Relaxed structures from a DFT study of the fcc Al(111) / Si-terminated fluorite NiSi2(111) junction

They can include metastable forms and reference structures, such as a clean host or a free molecule. Learned potentials proposed many of the starting structures, and made any amorphous part.

The stack (Al65Ni28Si56), relaxed in r2SCAN under constraints:
149
Lattice="10.1304 0 0 -5.0652 8.7732 0 0 0 36" pbc="T T F"
Al 5.844 0.225 6.5
Al 3.117 0.9 6.5
Al 0.39 1.575 6.5
Al 7.793 2.25 6.5
Al 5.065 2.924 6.5
Al 2.338 3.599 6.5
Al -0.39 4.274 6.5
Al 7.013 4.949 6.5
Al 4.286 5.624 6.5
Al 1.559 6.299 6.5
Al -1.169 6.974 6.5
Al -3.896 7.648 6.5
Al 3.507 8.323 6.5
Al 1.559 0.45 8.815
Al 8.962 1.125 8.815
Al 6.234 1.8 8.815
Al 3.507 2.475 8.815
Al 0.779 3.149 8.815
Al -1.948 3.824 8.815
Al 5.455 4.499 8.815
Al 2.727 5.174 8.815
Al 0 5.849 8.815
Al -2.727 6.524 8.815
Al 4.676 7.199 8.815
Al 1.948 7.873 8.815
Al -0.779 8.548 8.815
Al 0.018 0.004 11.119
Al 7.418 0.67 11.088
Al 4.671 1.34 11.089
Al 1.953 2.035 11.122
Al -0.759 2.713 11.111
Al 6.626 3.384 11.086
Al 3.885 4.054 11.115
Al 1.176 4.724 11.132
Al -1.543 5.396 11.121
Al 5.842 6.076 11.118
Al 3.117 6.737 11.122
Al 0.398 7.403 11.114
Al -2.333 8.086 11.121
Al 7.812 2.258 13.346
Al 5.059 2.919 13.348
Al 5.867 0.207 13.354
Al 3.117 0.894 13.397
Al 7.026 4.953 13.386
Al -3.884 7.643 13.429
Al 3.53 8.308 13.4
Al 0.414 1.595 13.454
Al 2.332 3.61 13.537
Al -0.357 4.277 13.529
Al 4.272 5.615 13.459
Al 1.57 6.272 13.54
Al -1.141 6.948 13.457
Al 8.947 1.127 15.64
Al 6.251 1.795 15.59
Al 5.484 4.461 15.642
Al -0.743 8.572 15.648
Al 1.548 0.433 15.747
Al 3.526 2.424 15.714
Al -1.975 3.838 15.707
Al -2.709 6.55 15.748
Al 2.003 7.897 15.722
Al 4.722 7.177 15.762
Al 0.727 3.121 16.091
Al 2.792 5.127 16.101
Al 0.015 5.906 16.096
Si -0.27 0.562 17.932
Si 5.478 5.551 17.931
Si -1.72 8.035 17.927
Si 6.231 1.791 18.042
Si 2.621 3.057 17.991
Si -1 4.287 17.991
Si 1.873 6.806 17.995
Ni 0.461 2.65 18.741
Ni 3.305 5.139 18.743
Ni -0.274 6.359 18.743
Ni -3.905 7.638 18.691
Ni 7.689 0.105 18.772
Ni 4.038 1.368 18.767
Ni 6.956 3.899 18.77
Si 1.88 0.946 19.428
Si 8.406 2.207 19.432
Si 4.781 3.466 19.434
Si -2.458 5.978 19.43
Si 4.067 7.22 19.434
Si 0.435 8.472 19.434
Si 1.163 4.715 19.506
Si 7.688 0.114 21.038
Si 4.054 1.369 21.035
Si 0.448 2.629 21.033
Si 6.957 3.887 21.037
Si 3.334 5.134 21.034
Si -0.279 6.382 21.034
Si -3.898 7.638 20.992
Ni 1.884 0.948 21.795
Ni 8.405 2.21 21.797
Ni 4.783 3.459 21.797
Ni 1.168 4.714 21.831
Ni -2.452 5.977 21.797
Ni 4.072 7.217 21.799
Ni 0.447 8.473 21.797
Si -0.281 0.533 22.561
Si 6.234 1.789 22.558
Si 2.615 3.036 22.564
Si -1.008 4.299 22.564
Si 5.514 5.547 22.561
Si 1.898 6.806 22.564
Si -1.727 8.059 22.561
Si 1.895 0.955 24.127
Si 8.408 2.209 24.127
Si 4.79 3.462 24.127
Si 1.172 4.715 24.127
Si -2.446 5.969 24.127
Si 4.066 7.222 24.127
Si 0.448 8.475 24.127
Ni -0.276 0.538 24.895
Ni 6.237 1.791 24.895
Ni 2.619 3.044 24.895
Ni -0.999 4.298 24.895
Ni 5.513 5.551 24.895
Ni 1.895 6.804 24.895
Ni -1.723 8.058 24.895
Si 7.684 0.12 25.663
Si 4.066 1.373 25.663
Si 0.448 2.626 25.663
Si 6.96 3.88 25.663
Si 3.342 5.133 25.663
Si -0.276 6.386 25.663
Si -3.894 7.64 25.663
Si -0.276 0.538 27.225
Si 6.237 1.791 27.225
Si 2.619 3.044 27.225
Si -0.999 4.298 27.225
Si 5.513 5.551 27.225
Si 1.895 6.804 27.225
Si -1.723 8.058 27.225
Ni 7.684 0.12 27.993
Ni 4.066 1.373 27.993
Ni 0.448 2.626 27.993
Ni 6.96 3.88 27.993
Ni 3.342 5.133 27.993
Ni -0.276 6.386 27.993
Ni -3.894 7.64 27.993
Si 1.895 0.955 28.761
Si 8.408 2.209 28.761
Si 4.79 3.462 28.761
Si 1.172 4.715 28.761
Si -2.446 5.969 28.761
Si 4.066 7.222 28.761
Si 0.448 8.475 28.761

The stack (Al65Ni28Si56), relaxed in r2SCAN under constraints:
149
Lattice="10.1304 0 0 -5.0652 8.7732 0 0 0 36" pbc="T T F"
Al 5.844 0.225 6.5
Al 3.117 0.9 6.5
Al 0.39 1.575 6.5
Al 7.793 2.25 6.5
Al 5.065 2.924 6.5
Al 2.338 3.599 6.5
Al -0.39 4.274 6.5
Al 7.013 4.949 6.5
Al 4.286 5.624 6.5
Al 1.559 6.299 6.5
Al -1.169 6.974 6.5
Al -3.896 7.648 6.5
Al 3.507 8.323 6.5
Al 1.559 0.45 8.815
Al 8.962 1.125 8.815
Al 6.234 1.8 8.815
Al 3.507 2.475 8.815
Al 0.779 3.149 8.815
Al -1.948 3.824 8.815
Al 5.455 4.499 8.815
Al 2.727 5.174 8.815
Al 0 5.849 8.815
Al -2.727 6.524 8.815
Al 4.676 7.199 8.815
Al 1.948 7.873 8.815
Al -0.779 8.548 8.815
Al 7.408 0.666 11.115
Al 4.684 1.33 11.104
Al 1.953 2.015 11.111
Al -0.757 2.709 11.115
Al 6.64 3.38 11.084
Al 3.89 4.047 11.085
Al 1.169 4.736 11.124
Al -1.538 5.411 11.124
Al 5.852 6.085 11.095
Al 3.108 6.751 11.111
Al 0.393 7.418 11.134
Al -2.324 8.089 11.125
Al -5.061 8.772 11.125
Al 5.084 2.916 13.327
Al 3.144 0.876 13.428
Al 0.414 1.574 13.42
Al 7.82 2.252 13.373
Al 2.33 3.599 13.397
Al 7.038 4.964 13.383
Al 4.282 5.621 13.352
Al -3.877 7.645 13.42
Al 3.496 8.312 13.434
Al 5.859 0.196 13.491
Al -0.367 4.29 13.495
Al 1.552 6.308 13.537
Al -1.145 6.969 13.572
Al 6.282 1.832 15.64
Al 3.544 2.487 15.611
Al 5.456 4.492 15.591
Al 1.57 0.467 15.745
Al 8.991 1.105 15.677
Al -1.97 3.827 15.704
Al 2.75 5.129 15.719
Al 4.697 7.18 15.657
Al 0.778 3.113 15.807
Al -2.758 6.534 15.839
Al 2.012 7.869 16.032
Al -0.735 8.615 15.981
Al -0.015 5.819 16.165
Si -0.813 3.503 17.948
Si 4.949 8.486 17.894
Si 6.39 0.961 17.978
Si 2.803 2.207 17.97
Si 5.683 4.723 18.026
Si 2.054 5.972 17.993
Si -1.546 7.209 18.004
Ni 4.237 0.508 18.75
Ni 0.62 1.807 18.698
Ni -3.713 6.82 18.742
Ni 2.76 8.058 18.713
Ni 7.152 3.051 18.764
Ni 3.489 4.311 18.785
Ni -0.099 5.571 18.765
Si 2.057 0.133 19.425
Si 8.583 1.372 19.407
Si 4.957 2.628 19.419
Si 4.237 6.401 19.421
Si 1.337 3.88 19.452
Si -2.277 5.136 19.455
Si 0.619 7.647 19.495
Si 4.24 0.537 21.032
Si 0.62 1.797 20.995
Si 7.142 3.047 21.031
Si 3.511 4.304 21.044
Si -3.719 6.818 21.023
Si 2.792 8.063 21.011
Si -0.1 5.559 21.05
Ni 2.067 0.132 21.792
Ni 8.588 1.372 21.784
Ni 4.967 2.63 21.791
Ni 1.34 3.878 21.806
Ni -2.276 5.142 21.805
Ni 4.241 6.395 21.791
Ni 0.627 7.647 21.824
Si 6.418 0.963 22.56
Si 2.794 2.214 22.559
Si -0.83 3.461 22.559
Si 5.685 4.72 22.557
Si 2.074 5.97 22.562
Si -1.552 7.233 22.561
Si 4.966 8.481 22.557
Si 2.074 0.127 24.124
Si 8.586 1.38 24.124
Si 4.968 2.634 24.124
Si 1.35 3.887 24.124
Si -2.268 5.14 24.124
Si 4.245 6.394 24.124
Si 0.627 7.647 24.124
Ni 6.416 0.963 24.892
Ni 2.798 2.216 24.892
Ni -0.82 3.469 24.892
Ni 5.692 4.723 24.892
Ni 2.074 5.976 24.892
Ni -1.544 7.229 24.892
Ni 4.968 8.483 24.892
Si 4.245 0.545 25.66
Si 0.627 1.798 25.66
Si 7.139 3.052 25.66
Si 3.521 4.305 25.66
Si -0.097 5.558 25.66
Si -3.715 6.812 25.66
Si 2.798 8.065 25.66
Si 6.416 0.963 27.223
Si 2.798 2.216 27.223
Si -0.82 3.469 27.223
Si 5.692 4.723 27.223
Si 2.074 5.976 27.223
Si -1.544 7.229 27.223
Si 4.968 8.483 27.223
Ni 4.245 0.545 27.991
Ni 0.627 1.798 27.991
Ni 7.139 3.052 27.991
Ni 3.521 4.305 27.991
Ni -0.097 5.558 27.991
Ni -3.715 6.812 27.991
Ni 2.798 8.065 27.991
Si 2.074 0.127 28.759
Si 8.586 1.38 28.759
Si 4.968 2.634 28.759
Si 1.35 3.887 28.759
Si -2.268 5.14 28.759
Si 4.245 6.394 28.759
Si 0.627 7.647 28.759

The stack (Al65Ni28Si56), relaxed in r2SCAN under constraints:
149
Lattice="10.1304 0 0 -5.0652 8.7732 0 0 0 36" pbc="T T F"
Al 5.844 0.225 6.5
Al 3.117 0.9 6.5
Al 0.39 1.575 6.5
Al 7.793 2.25 6.5
Al 5.065 2.924 6.5
Al 2.338 3.599 6.5
Al -0.39 4.274 6.5
Al 7.013 4.949 6.5
Al 4.286 5.624 6.5
Al 1.559 6.299 6.5
Al -1.169 6.974 6.5
Al -3.896 7.648 6.5
Al 3.507 8.323 6.5
Al 1.559 0.45 8.815
Al 8.962 1.125 8.815
Al 6.234 1.8 8.815
Al 3.507 2.475 8.815
Al 0.779 3.149 8.815
Al -1.948 3.824 8.815
Al 5.455 4.499 8.815
Al 2.727 5.174 8.815
Al 0 5.849 8.815
Al -2.727 6.524 8.815
Al 4.676 7.199 8.815
Al 1.948 7.873 8.815
Al -0.779 8.548 8.815
Al 7.402 0.67 11.105
Al 4.693 1.363 11.118
Al 1.963 2.035 11.089
Al -0.789 2.701 11.087
Al 6.62 3.384 11.13
Al 3.914 4.053 11.13
Al 1.177 4.729 11.105
Al -1.567 5.399 11.115
Al 5.845 6.06 11.131
Al 3.127 6.732 11.118
Al 0.396 7.42 11.129
Al -2.327 8.093 11.108
Al 5.073 8.758 11.09
Al 0.402 1.57 13.319
Al 5.863 0.231 13.425
Al 3.143 0.911 13.383
Al 7.78 2.25 13.412
Al 2.364 3.611 13.425
Al -0.398 4.271 13.368
Al 1.578 6.281 13.428
Al -1.171 6.969 13.425
Al -3.875 7.621 13.431
Al 3.527 8.303 13.381
Al 5.086 2.932 13.544
Al 7.007 4.952 13.537
Al 4.299 5.602 13.556
Al 1.58 0.471 15.61
Al 8.995 1.108 15.602
Al 0.767 3.138 15.604
Al 0.019 5.85 15.674
Al 1.961 7.875 15.686
Al -0.76 8.539 15.684
Al 3.474 2.477 15.797
Al -1.918 3.781 15.754
Al 4.716 7.23 15.791
Al 6.254 1.75 15.885
Al -2.67 6.545 15.922
Al 2.687 5.187 15.953
Al 5.467 4.489 16.187
Si 0.445 7.391 17.881
Si 8.414 1.127 18.003
Si 4.797 2.406 17.983
Si 1.176 3.625 17.995
Si -2.475 4.876 17.982
Si 4.085 6.125 17.993
Si -3.179 8.649 17.995
Ni 6.229 0.723 18.714
Ni 1.915 5.712 18.711
Ni -1.743 6.959 18.708
Ni 2.644 1.973 18.77
Ni -1.022 3.23 18.774
Ni 5.51 4.468 18.774
Ni 4.787 8.199 18.78
Si 4.065 0.277 19.412
Si 0.448 1.543 19.42
Si -0.269 5.31 19.411
Si 2.606 7.811 19.416
Si 6.959 2.792 19.468
Si 3.34 4.049 19.477
Si 6.238 6.556 19.476
Si 6.234 0.705 21.007
Si 2.628 1.96 21.038
Si -1 3.217 21.039
Si 1.9 5.723 21.007
Si -1.718 6.968 21.004
Si 4.792 8.22 21.044
Si 5.516 4.466 21.057
Ni 4.07 0.28 21.787
Ni 0.452 1.542 21.793
Ni 6.961 2.787 21.813
Ni 3.341 4.053 21.817
Ni -0.268 5.305 21.787
Ni 6.248 6.554 21.817
Ni 2.616 7.809 21.789
Si 8.411 1.119 22.56
Si 4.788 2.369 22.562
Si 1.172 3.631 22.561
Si -2.434 4.88 22.562
Si 4.067 6.143 22.563
Si 0.451 7.389 22.558
Si -3.163 8.644 22.561
Si 4.073 0.289 24.126
Si 0.455 1.542 24.126
Si 6.967 2.795 24.126
Si 3.349 4.049 24.126
Si -0.269 5.302 24.126
Si 6.244 6.555 24.126
Si 2.626 7.809 24.126
Ni 8.414 1.124 24.894
Ni 4.796 2.378 24.894
Ni 1.178 3.631 24.894
Ni -2.44 4.884 24.894
Ni 4.073 6.138 24.894
Ni 0.455 7.391 24.894
Ni -3.163 8.644 24.894
Si 6.244 0.707 25.662
Si 2.626 1.96 25.662
Si -0.992 3.213 25.662
Si 5.52 4.467 25.662
Si 1.902 5.72 25.662
Si -1.716 6.973 25.662
Si 4.796 8.226 25.662
Si 8.414 1.124 27.224
Si 4.796 2.378 27.224
Si 1.178 3.631 27.224
Si -2.44 4.884 27.224
Si 4.073 6.138 27.224
Si 0.455 7.391 27.224
Si -3.163 8.644 27.224
Ni 6.244 0.707 27.992
Ni 2.626 1.96 27.992
Ni -0.992 3.213 27.992
Ni 5.52 4.467 27.992
Ni 1.902 5.72 27.992
Ni -1.716 6.973 27.992
Ni 4.796 8.226 27.992
Si 4.073 0.289 28.76
Si 0.455 1.542 28.76
Si 6.967 2.795 28.76
Si 3.349 4.049 28.76
Si -0.269 5.302 28.76
Si 6.244 6.555 28.76
Si 2.626 7.809 28.76

The stack (Al64Ni28Si56), relaxed in r2SCAN under constraints:
148
Lattice="10.1304 0 0 -5.0652 8.7732 0 0 0 36" pbc="T T F"
Al 5.844 0.225 6.5
Al 3.117 0.9 6.5
Al 0.39 1.575 6.5
Al 7.793 2.25 6.5
Al 5.065 2.924 6.5
Al 2.338 3.599 6.5
Al -0.39 4.274 6.5
Al 7.013 4.949 6.5
Al 4.286 5.624 6.5
Al 1.559 6.299 6.5
Al -1.169 6.974 6.5
Al -3.896 7.648 6.5
Al 3.507 8.323 6.5
Al 1.559 0.45 8.815
Al 8.962 1.125 8.815
Al 6.234 1.8 8.815
Al 3.507 2.475 8.815
Al 0.779 3.149 8.815
Al -1.948 3.824 8.815
Al 5.455 4.499 8.815
Al 2.727 5.174 8.815
Al 0 5.849 8.815
Al -2.727 6.524 8.815
Al 4.676 7.199 8.815
Al 1.948 7.873 8.815
Al -0.779 8.548 8.815
Al 0.002 0.005 11.14
Al 7.407 0.658 11.105
Al 4.662 1.326 11.107
Al 1.958 2.02 11.139
Al -0.751 2.698 11.103
Al 6.626 3.373 11.071
Al 3.887 4.055 11.104
Al 1.177 4.735 11.12
Al -1.544 5.411 11.102
Al 5.836 6.096 11.102
Al 3.11 6.749 11.124
Al 0.395 7.414 11.123
Al -2.335 8.098 11.139
Al 7.822 2.247 13.317
Al 5.06 2.908 13.317
Al 7.008 4.969 13.311
Al 5.859 0.196 13.435
Al -0.362 4.297 13.427
Al 4.264 5.633 13.427
Al 3.112 0.863 13.492
Al 0.434 1.583 13.495
Al 2.331 3.618 13.493
Al -1.143 6.977 13.486
Al -3.919 7.679 13.487
Al 3.507 8.304 13.498
Al 1.565 6.3 13.594
Al 6.303 1.836 15.573
Al -1.998 3.865 15.568
Al 5.459 4.433 15.57
Al 9.01 1.133 15.667
Al 3.492 2.442 15.659
Al -2.746 6.557 15.653
Al 0.721 3.114 15.86
Al 4.75 7.162 15.871
Al -0.78 8.629 15.882
Al 2.766 5.132 16.014
Al -0.057 5.839 16.014
Al 1.967 7.928 16.022
Si 9.487 0.033 17.894
Si 5.911 1.257 17.935
Si 2.292 2.55 17.892
Si -1.334 3.812 17.939
Si 5.142 5.036 17.938
Si -2.063 7.521 17.892
Si 1.551 6.293 18
Ni 3.732 0.836 18.635
Ni 0.118 2.134 18.638
Ni 5.864 7.13 18.639
Ni 6.614 3.367 18.728
Ni 2.978 4.633 18.703
Ni -0.6 5.886 18.703
Ni 2.274 8.358 18.704
Si 1.551 0.442 19.316
Si 8.072 1.697 19.367
Si 4.44 2.941 19.365
Si 0.824 4.198 19.413
Si -2.796 5.464 19.365
Si 3.726 6.708 19.416
Si 0.102 7.967 19.415
Si 3.725 0.856 20.938
Si 0.111 2.11 20.94
Si 5.896 7.127 20.941
Si 6.62 3.364 20.984
Si 3 4.618 20.986
Si -0.614 5.874 20.987
Si 2.281 8.375 20.987
Ni 1.557 0.439 21.701
Ni 8.077 1.692 21.73
Ni 4.445 2.939 21.729
Ni 0.829 4.195 21.749
Ni -2.79 5.461 21.729
Ni 0.107 7.965 21.75
Ni 3.732 6.705 21.75
Si 9.526 0.023 22.496
Si 5.901 1.279 22.498
Si 2.276 2.519 22.496
Si -1.343 3.782 22.498
Si 5.176 5.03 22.498
Si 1.556 6.288 22.5
Si -2.067 7.548 22.496
Si 1.56 0.441 24.061
Si 8.072 1.694 24.061
Si 4.454 2.947 24.061
Si 0.836 4.2 24.061
Si -2.782 5.454 24.061
Si 3.73 6.707 24.061
Si 0.112 7.96 24.061
Ni 9.519 0.023 24.829
Ni 5.901 1.276 24.829
Ni 2.283 2.529 24.829
Ni -1.335 3.783 24.829
Ni 5.178 5.036 24.829
Ni 1.56 6.289 24.829
Ni -2.058 7.543 24.829
Si 3.73 0.858 25.597
Si 0.112 2.112 25.597
Si 6.625 3.365 25.597
Si 3.007 4.618 25.597
Si -0.611 5.872 25.597
Si 5.901 7.125 25.597
Si 2.283 8.378 25.597
Si 9.519 0.023 27.16
Si 5.901 1.276 27.16
Si 2.283 2.529 27.16
Si -1.335 3.783 27.16
Si 5.178 5.036 27.16
Si 1.56 6.289 27.16
Si -2.058 7.543 27.16
Ni 3.73 0.858 27.928
Ni 0.112 2.112 27.928
Ni 6.625 3.365 27.928
Ni 3.007 4.618 27.928
Ni -0.611 5.872 27.928
Ni 5.901 7.125 27.928
Ni 2.283 8.378 27.928
Si 1.56 0.441 28.696
Si 8.072 1.694 28.696
Si 4.454 2.947 28.696
Si 0.836 4.2 28.696
Si -2.782 5.454 28.696
Si 3.73 6.707 28.696
Si 0.112 7.96 28.696

The stack (Al62Ni28Si56), relaxed in r2SCAN under constraints:
146
Lattice="10.1304 0 0 -5.0652 8.7732 0 0 0 36" pbc="T T F"
Al 5.844 0.225 6.5
Al 3.117 0.9 6.5
Al 0.39 1.575 6.5
Al 7.793 2.25 6.5
Al 5.065 2.924 6.5
Al 2.338 3.599 6.5
Al -0.39 4.274 6.5
Al 7.013 4.949 6.5
Al 4.286 5.624 6.5
Al 1.559 6.299 6.5
Al -1.169 6.974 6.5
Al -3.896 7.648 6.5
Al 3.507 8.323 6.5
Al 1.559 0.45 8.815
Al 8.962 1.125 8.815
Al 6.234 1.8 8.815
Al 3.507 2.475 8.815
Al 0.779 3.149 8.815
Al -1.948 3.824 8.815
Al 5.455 4.499 8.815
Al 2.727 5.174 8.815
Al 0 5.849 8.815
Al -2.727 6.524 8.815
Al 4.676 7.199 8.815
Al 1.948 7.873 8.815
Al -0.779 8.548 8.815
Al 7.405 0.675 11.121
Al 4.688 1.352 11.107
Al 1.95 2.024 11.118
Al -0.782 2.705 11.101
Al 6.639 3.403 11.14
Al 3.905 4.056 11.105
Al 1.166 4.735 11.115
Al -1.583 5.401 11.144
Al 5.86 6.05 11.149
Al 3.114 6.751 11.127
Al 0.394 7.431 11.12
Al -2.332 8.093 11.101
Al 5.059 8.764 11.112
Al 3.122 0.863 13.429
Al 0.355 1.592 13.43
Al 7.752 2.269 13.434
Al 5.086 2.953 13.424
Al 2.371 3.621 13.43
Al -0.418 4.28 13.426
Al 4.33 5.657 13.437
Al -1.16 6.932 13.433
Al -3.881 7.624 13.425
Al 5.841 0.221 13.482
Al 1.573 6.303 13.482
Al 3.506 8.337 13.482
Al 7.015 4.95 13.82
Al 1.468 0.422 15.621
Al 3.579 2.407 15.619
Al 0.801 3.238 15.626
Al 8.909 1.314 15.73
Al 2.93 5.118 15.733
Al -0.924 8.403 15.731
Al 6.417 2.849 15.858
Al -1.017 5.465 15.861
Al 5.526 6.499 15.861
Al 1.951 7.868 15.886
Si 5.617 0.781 17.509
Si -1.655 3.295 17.473
Si 4.86 4.503 17.477
Si 1.187 5.806 17.506
Si -2.417 7.033 17.477
Si 4.117 8.235 17.506
Si 1.951 2.018 17.641
Ni 3.432 0.325 18.328
Ni -0.256 1.584 18.328
Ni 6.298 2.864 18.346
Ni 2.677 4.144 18.329
Ni -0.957 5.36 18.347
Ni 5.576 6.603 18.349
Ni 1.952 7.865 18.389
Si 7.736 1.183 19.1
Si 4.132 2.442 19.07
Si 0.494 3.693 19.069
Si 7.017 4.941 19.097
Si 3.403 6.196 19.102
Si -0.218 7.443 19.101
Si -3.835 8.691 19.07
Si 3.414 0.336 20.632
Si -0.223 1.591 20.631
Si 6.304 2.851 20.645
Si 2.683 4.112 20.632
Si -0.942 5.358 20.646
Si 5.576 6.603 20.647
Si 1.959 7.861 20.67
Ni 7.746 1.18 21.438
Ni 4.127 2.431 21.413
Ni 0.512 3.68 21.413
Ni 7.024 4.937 21.436
Ni 3.41 6.189 21.439
Ni -0.215 7.44 21.438
Ni -3.827 8.7 21.413
Si 5.573 0.76 22.192
Si 1.959 2.012 22.188
Si -1.656 3.266 22.195
Si 4.852 4.515 22.196
Si 1.236 5.768 22.193
Si -2.385 7.028 22.195
Si 4.133 8.281 22.192
Si 7.75 1.174 23.755
Si 4.132 2.428 23.755
Si 0.514 3.681 23.755
Si 7.027 4.934 23.755
Si 3.409 6.188 23.755
Si -0.209 7.441 23.755
Si -3.827 8.694 23.755
Ni 5.579 0.757 24.523
Ni 1.961 2.01 24.523
Ni -1.657 3.263 24.523
Ni 4.856 4.517 24.523
Ni 1.238 5.77 24.523
Ni -2.38 7.023 24.523
Ni 4.132 8.276 24.523
Si 3.409 0.339 25.291
Si -0.209 1.592 25.291
Si 6.303 2.845 25.291
Si 2.685 4.099 25.291
Si -0.933 5.352 25.291
Si 5.579 6.605 25.291
Si 1.961 7.859 25.291
Si 5.579 0.757 26.853
Si 1.961 2.01 26.853
Si -1.657 3.263 26.853
Si 4.856 4.517 26.853
Si 1.238 5.77 26.853
Si -2.38 7.023 26.853
Si 4.132 8.276 26.853
Ni 3.409 0.339 27.621
Ni -0.209 1.592 27.621
Ni 6.303 2.845 27.621
Ni 2.685 4.099 27.621
Ni -0.933 5.352 27.621
Ni 5.579 6.605 27.621
Ni 1.961 7.859 27.621
Si 7.75 1.174 28.389
Si 4.132 2.428 28.389
Si 0.514 3.681 28.389
Si 7.027 4.934 28.389
Si 3.409 6.188 28.389
Si -0.209 7.441 28.389
Si -3.827 8.694 28.389

The stack (Al60Ni28Si56), relaxed in r2SCAN under constraints:
144
Lattice="10.1304 0 0 -5.0652 8.7732 0 0 0 36" pbc="T T F"
Al 5.844 0.225 6.5
Al 3.117 0.9 6.5
Al 0.39 1.575 6.5
Al 7.793 2.25 6.5
Al 5.065 2.924 6.5
Al 2.338 3.599 6.5
Al -0.39 4.274 6.5
Al 7.013 4.949 6.5
Al 4.286 5.624 6.5
Al 1.559 6.299 6.5
Al -1.169 6.974 6.5
Al -3.896 7.648 6.5
Al 3.507 8.323 6.5
Al 1.559 0.45 8.815
Al 8.962 1.125 8.815
Al 6.234 1.8 8.815
Al 3.507 2.475 8.815
Al 0.779 3.149 8.815
Al -1.948 3.824 8.815
Al 5.455 4.499 8.815
Al 2.727 5.174 8.815
Al 0 5.849 8.815
Al -2.727 6.524 8.815
Al 4.676 7.199 8.815
Al 1.948 7.873 8.815
Al -0.779 8.548 8.815
Al 0.006 0.007 11.089
Al 7.396 0.676 11.086
Al 4.674 1.354 11.122
Al 1.95 2.032 11.137
Al -0.778 2.72 11.115
Al 6.621 3.409 11.124
Al 3.887 4.058 11.149
Al 5.856 6.068 11.125
Al 3.121 6.739 11.08
Al 0.389 7.408 11.13
Al -2.309 8.091 11.117
Al 1.156 4.72 11.152
Al -1.559 5.402 11.216
Al 5.832 0.226 13.437
Al 0.387 1.576 13.432
Al 7.777 2.259 13.37
Al 5.063 2.926 13.425
Al 1.604 6.308 13.442
Al -3.873 7.653 13.371
Al 3.498 8.314 13.378
Al 3.112 0.906 13.455
Al 2.337 3.618 13.512
Al 4.295 5.648 13.483
Al -0.38 4.247 13.598
Al 6.991 4.96 13.621
Al -1.131 7.003 13.568
Al 7.518 0.618 15.58
Al 4.964 8.495 15.588
Al 4.722 1.217 15.731
Al 4.166 4.208 15.734
Al 0.343 5.879 15.749
Al 1.665 2.066 15.755
Al 8 3.469 15.774
Al -2.807 6.95 15.767
Si -0.736 1.757 17.286
Si 2.101 4.199 17.325
Si 5.053 6.659 17.336
Si 1.339 7.949 17.335
Si 2.833 0.408 17.377
Si 5.778 2.94 17.376
Si -1.509 5.439 17.457
Ni 3.584 8.413 18.056
Ni 4.993 0.861 18.205
Ni 1.403 2.124 18.203
Ni 7.909 3.382 18.229
Ni 4.298 4.624 18.158
Ni 0.68 5.857 18.172
Ni -2.924 7.114 18.227
Si 0.666 0.02 18.91
Si 7.193 1.266 18.909
Si 3.567 2.545 18.939
Si 2.858 6.327 18.85
Si -0.759 7.548 18.945
Si -0.039 3.78 18.952
Si 6.448 5.041 18.955
Si 3.573 8.393 20.412
Si 5.013 0.871 20.498
Si 1.402 2.12 20.496
Si 7.913 3.369 20.511
Si 4.289 4.626 20.471
Si 0.681 5.879 20.48
Si -2.944 7.133 20.513
Ni 2.854 6.314 21.224
Ni 0.664 0.031 21.258
Ni 7.193 1.273 21.256
Ni 3.568 2.545 21.277
Ni -0.043 3.796 21.279
Ni 6.457 5.041 21.278
Ni -0.768 7.548 21.275
Si 2.844 0.451 22.03
Si -0.773 1.701 22.034
Si 5.741 2.951 22.034
Si 2.128 4.224 22.03
Si -1.496 5.464 22.036
Si 5.01 6.72 22.032
Si 1.407 7.968 22.031
Si 0.676 0.035 23.592
Si 7.188 1.288 23.592
Si 3.57 2.542 23.592
Si -0.048 3.795 23.592
Si 6.465 5.048 23.592
Si 2.847 6.302 23.592
Si -0.771 7.555 23.592
Ni 2.847 0.453 24.36
Ni -0.771 1.706 24.36
Ni 5.741 2.96 24.36
Ni 2.123 4.213 24.36
Ni -1.495 5.466 24.36
Ni 5.017 6.719 24.36
Ni 1.399 7.973 24.36
Si 5.017 0.871 25.128
Si 1.399 2.124 25.128
Si 7.912 3.377 25.128
Si 4.294 4.631 25.128
Si 0.676 5.884 25.128
Si -2.942 7.137 25.128
Si 3.57 8.391 25.128
Si 2.847 0.453 26.69
Si -0.771 1.706 26.69
Si 5.741 2.96 26.69
Si 2.123 4.213 26.69
Si -1.495 5.466 26.69
Si 5.017 6.719 26.69
Si 1.399 7.973 26.69
Ni 5.017 0.871 27.459
Ni 1.399 2.124 27.459
Ni 7.912 3.377 27.459
Ni 4.294 4.631 27.459
Ni 0.676 5.884 27.459
Ni -2.942 7.137 27.459
Ni 3.57 8.391 27.459
Si 0.676 0.035 28.227
Si 7.188 1.288 28.227
Si 3.57 2.542 28.227
Si -0.048 3.795 28.227
Si 6.465 5.048 28.227
Si 2.847 6.302 28.227
Si -0.771 7.555 28.227
